Relaxed point defects in Ba2SnZrO6 (P4/mmm)

Each is one defect in a periodic cell, named by the atoms that it adds and removes. Nearby atoms may have rearranged, and its site needn't be the most stable one. Unless it was free, the lattice is the bulk crystal's, which may come from another functional.

Sn in place of one O atom (Ba20O59Sn11Zr10, charge +5, atomic moments summing to 0.8 μB), loosely relaxed in r2SCAN:
100
Lattice="-4.1761 -8.3522 0 -8.3522 4.1761 0 4.1761 0 -16.6229" pbc="T T T"
O -1.925 -6.252 -16.572
O -2.136 -2.118 -16.612
O -2.116 2.274 -16.571
Sn -6.115 -1.968 -14.934
Sn 2.029 -2.13 -14.665
Sn -2.135 -6.28 -14.565
O -4.211 -6.196 -14.586
Sn -2.073 -2.075 -14.596
O -0.013 -2.086 -14.615
O -6.248 -0.022 -14.6
O -2.099 -0.004 -14.611
O 2.051 -0.016 -14.599
O -4.208 2.072 -14.572
Sn -2.105 2.059 -14.553
O -2.022 -4.199 -14.541
O -4.175 -2.101 -14.51
O 0.225 -6.3 -14.131
O -6.283 -3.995 -14.127
O 1.964 -2.223 -12.557
O -2.143 -6.356 -12.543
Ba -3.946 -4.273 -12.513
Ba -0.102 -3.972 -12.509
Sn -6.911 -2.771 -12.514
O -2.1 -2.056 -12.529
Ba -4.1 0.011 -12.517
Ba -0.083 0.003 -12.533
O -2.136 2.003 -12.534
Ba -4.707 3.684 -12.509
O -6.283 -3.99 -10.942
O -8.135 -2.138 -10.947
Zr -2.103 -6.275 -10.424
O -4.14 -6.186 -10.407
O -1.991 -4.18 -10.443
O -4.192 -2.095 -10.436
Zr -2.067 -2.074 -10.353
O -0.013 -2.053 -10.396
O -6.275 -0.034 -10.374
O 2.087 -0.023 -10.399
O -2.081 0.052 -10.387
O -4.197 2.092 -10.415
Zr -2.099 2.083 -10.43
Zr -6.321 2.058 -10.265
Zr -6.128 -1.973 -10.032
O -1.903 -6.259 -8.385
O -6.265 -6.071 -8.382
O -2.101 -2.076 -8.323
O -6.284 2.067 -8.284
Ba -8.401 -4.231 -8.178
Ba -4.086 -4.213 -8.174
O -6.354 -2.24 -8.178
Ba 0.001 0.021 -8.238
Ba -4.079 0.103 -8.153
Ba -0.057 -4.107 -8.145
O -4.147 -6.256 -6.318
O -10.426 -4.174 -6.251
O -2.09 -4.158 -6.269
O -6.247 0.005 -6.255
O -2.065 0.035 -6.291
O -4.157 2.113 -6.261
Zr -2.048 -6.264 -6.199
Zr -6.233 -6.218 -6.172
O -8.33 -2.07 -6.171
Zr -2.095 -2.057 -6.169
O 0.004 -2.084 -6.214
O -4.171 -2.047 -6.234
O -6.22 -4.155 -6.123
Zr -6.261 2.086 -6.134
Zr -6.249 -2.068 -6.049
O -2.091 -6.231 -4.16
O -6.266 -6.288 -4.115
Ba -8.33 -4.18 -4.082
Ba -4.159 -4.168 -4.087
O -2.093 -2.068 -4.107
Ba -8.353 0.029 -4.076
Ba -4.151 0.029 -4.052
Ba 0.005 0.007 -4.104
O -6.219 2.055 -4.089
O -6.246 -2.025 -4.036
O -10.411 -4.17 -2.161
Sn -10.431 -2.084 -2.154
Sn -6.231 -6.266 -2.065
O -4.167 -6.254 -2.127
O -6.265 -4.176 -2.055
O -8.352 -2.061 -2.051
Sn -2.092 -2.087 -2.075
O -8.339 2.107 -2.062
O -2.075 -4.179 -2.05
Sn -6.267 -2.066 -2.025
O -4.181 -2.086 -2.034
O -6.246 0.043 -1.975
O -2.079 0.005 -2.034
Sn -6.241 2.126 -2.049
O -4.142 2.096 -1.985
Ba -8.277 -4.217 -0.098
Ba -4.227 -4.126 -0.116
O -10.566 -2.283 -0.149
Ba -0.052 -0.041 -0.086
Ba -8.267 0.104 -0.111
O -2.081 -2.12 -0.037
Ba -4.172 0.007 -0.038

Sn in place of one Ba atom (Ba19O60Sn11Zr10, charge +2), loosely relaxed in r2SCAN:
100
Lattice="-4.1761 -8.3522 0 -8.3522 4.1761 0 4.1761 0 -16.6229" pbc="T T T"
O 0.007 -6.465 -15.021
O -6.515 -4.167 -15.042
Sn -2.138 -6.287 -14.61
O -1.992 -4.205 -14.59
Sn -2.064 -2.1 -14.557
O 0.011 -2.073 -14.581
Sn 2.109 -2.055 -14.594
O 2.042 0.01 -14.582
O -4.187 2.001 -14.567
Sn -2.122 2.049 -14.605
O -4.226 -6.158 -14.488
O -4.172 -2.196 -14.534
Sn -6.182 -2.009 -14.523
O -6.315 -0.01 -14.484
O -2.106 -0.029 -14.49
O -1.957 -6.269 -12.574
O -6.38 -2.257 -12.563
O -2.13 2.238 -12.565
Ba -8.395 -4.216 -12.534
Ba -4.124 -4.199 -12.467
Ba -0.006 -4.122 -12.486
O -2.072 -2.13 -12.52
O 2.085 -2.052 -12.535
Ba -4.15 0.039 -12.492
Ba -0.004 -0.01 -12.53
O -4.163 -6.278 -10.48
O -4.185 -2.072 -10.452
O -6.259 -0.011 -10.493
O -2.084 0.01 -10.467
Zr -2.068 -6.269 -10.419
O -2.108 -4.179 -10.433
O -8.348 -2.088 -10.384
Zr -6.272 -2.095 -10.394
Zr -2.094 -2.081 -10.41
O 0.001 -2.105 -10.411
O 2.096 -0.002 -10.408
Zr -6.262 2.082 -10.418
O -4.17 2.089 -10.434
Zr -2.079 2.104 -10.42
O -6.238 -4.174 -10.344
O -2.095 -6.24 -8.323
Ba -8.346 -4.183 -8.316
Ba -4.172 -4.175 -8.315
Ba 0 -4.17 -8.312
O -2.098 -2.088 -8.314
O -6.258 -2.039 -8.315
Ba -4.17 0.01 -8.306
Ba 0.003 -0.006 -8.319
O -6.24 2.044 -8.311
O -2.086 2.059 -8.317
O -10.421 -4.177 -6.287
Zr -6.243 -6.273 -6.217
O -4.171 -6.256 -6.249
Zr -2.095 -6.276 -6.243
O -6.282 -4.179 -6.227
O -2.079 -4.186 -6.162
O -8.361 -2.078 -6.187
Zr -6.27 -2.077 -6.218
O -4.177 -2.105 -6.206
Zr -2.087 -2.088 -6.208
O 0.006 -2.089 -6.208
O -2.081 -0.002 -6.196
Zr -6.255 2.103 -6.209
O -4.161 2.079 -6.152
O -6.262 0.011 -6.146
Ba -8.301 -4.203 -4.169
O -2.205 -6.431 -4.072
O -6.129 -6.254 -4.057
Ba -4.18 -4.127 -4.148
O -6.252 -2.142 -4.113
O -2.087 -2.066 -4.094
Ba -8.329 0.034 -4.141
Ba -4.18 0 -4.103
Ba -0.046 -0.035 -4.107
O -6.313 2.24 -4.062
O -2.142 -4.189 -2.145
O -8.349 -2.199 -2.098
Sn -6.243 -2.103 -2.075
O -4.169 -2.075 -2.054
Sn -10.358 -2.013 -2.113
O -6.287 -0.031 -2.145
O -2.15 0.01 -2.065
O -8.369 2.007 -2.064
O -4.23 2.198 -2.142
Sn -6.317 -6.288 -2.024
O -6.165 -4.206 -2.038
Sn -2.072 -2.054 -2.036
Sn -6.304 2.048 -2.024
O -4.173 -6.473 -1.608
O -10.691 -4.166 -1.586
O -6.49 -6.252 -0.005
Ba -8.264 -4.197 -0.006
Ba -4.191 -4.063 -0.004
Sn -11.891 -3.482 -0.001
O -2.136 -2.232 -0.004
O -6.307 -2.073 -0.004
O -10.39 -2.011 -0.005
Ba -8.327 0.048 -0.007
Ba -4.156 -0.035 -0.004
O -6.184 1.849 -0.004

Sn in place of one Ba atom (Ba19O60Sn11Zr10, charge +1, atomic moments summing to 0.8 μB), loosely relaxed in r2SCAN:
100
Lattice="-4.1761 -8.3522 0 -8.3522 4.1761 0 4.1761 0 -16.6229" pbc="T T T"
O 0.009 -6.43 -14.92
O -6.438 -4.163 -14.939
Sn -2.115 -6.29 -14.604
O -2.016 -4.197 -14.584
Sn -2.071 -2.095 -14.563
O 0.006 -2.089 -14.574
Sn 2.109 -2.06 -14.596
Sn -2.115 2.071 -14.601
O -4.21 -6.177 -14.488
O -4.176 -2.157 -14.543
Sn -6.215 -2.044 -14.541
O -6.299 -0.018 -14.509
O -2.093 -0.018 -14.495
O 2 0.004 -14.527
O -4.185 2.001 -14.538
O -1.97 -6.254 -12.558
Ba -8.389 -4.208 -12.551
O -2.12 2.214 -12.551
Ba -4.131 -4.195 -12.494
Ba -0.002 -4.133 -12.509
O -6.355 -2.221 -12.548
O -2.075 -2.122 -12.519
O 2.083 -2.074 -12.532
Ba -4.16 0.026 -12.511
Ba -0.001 -0.002 -12.534
O -4.165 -6.273 -10.465
O -6.259 -0.008 -10.47
Zr -2.071 -6.266 -10.423
O -2.107 -4.176 -10.425
O -8.347 -2.087 -10.376
Zr -6.269 -2.094 -10.403
O -4.181 -2.078 -10.439
Zr -2.091 -2.08 -10.413
O 0.001 -2.105 -10.406
O -2.089 0.008 -10.45
O 2.097 -0.001 -10.408
Zr -6.26 2.086 -10.423
O -4.171 2.092 -10.427
Zr -2.081 2.101 -10.424
O -6.241 -4.174 -10.346
O -2.091 -6.241 -8.322
Ba -8.346 -4.182 -8.318
Ba -4.172 -4.176 -8.316
Ba 0 -4.168 -8.312
O -2.096 -2.085 -8.313
O -6.256 -2.043 -8.312
Ba -4.169 0.01 -8.312
Ba 0.006 0.001 -8.324
O -6.241 2.051 -8.313
O -2.087 2.063 -8.316
O -4.17 -6.257 -6.253
O -10.424 -4.175 -6.284
Zr -6.246 -6.269 -6.212
Zr -2.092 -6.273 -6.233
O -6.281 -4.176 -6.231
O -2.078 -4.183 -6.179
O -8.357 -2.082 -6.199
Zr -6.265 -2.078 -6.215
O -4.175 -2.105 -6.212
Zr -2.085 -2.087 -6.203
O 0.006 -2.083 -6.218
O -6.264 0.01 -6.164
O -2.078 0 -6.201
Zr -6.258 2.101 -6.205
O -4.163 2.082 -6.165
O -2.176 -6.391 -4.086
O -6.144 -6.243 -4.075
Ba -8.306 -4.197 -4.141
Ba -4.175 -4.133 -4.124
O -6.256 -2.134 -4.113
O -2.088 -2.083 -4.099
Ba -8.335 0.027 -4.119
Ba -4.177 0 -4.096
Ba -0.037 -0.031 -4.083
O -6.298 2.219 -4.078
O -2.124 -4.192 -2.12
O -8.353 -2.157 -2.089
Sn -6.248 -2.096 -2.069
O -4.171 -2.088 -2.059
Sn -10.391 -2.042 -2.091
O -6.271 -0.018 -2.14
O -2.176 0.007 -2.109
O -8.363 2.003 -2.091
O -4.211 2.177 -2.144
Sn -6.29 -6.288 -2.03
O -6.191 -4.196 -2.044
Sn -2.069 -2.056 -2.036
Sn -6.293 2.072 -2.03
O -4.167 -6.428 -1.715
O -10.613 -4.161 -1.696
O -6.47 -6.248 -0.005
Ba -8.289 -4.192 -0.005
Ba -4.184 -4.1 -0.004
Sn -12.004 -3.624 -0.006
O -2.148 -2.224 -0.005
O -10.456 -2.079 -0.004
O -6.303 -2.065 -0.004
Ba -8.332 0.049 -0.007
Ba -4.153 -0.027 -0.006
O -6.186 1.877 -0.004
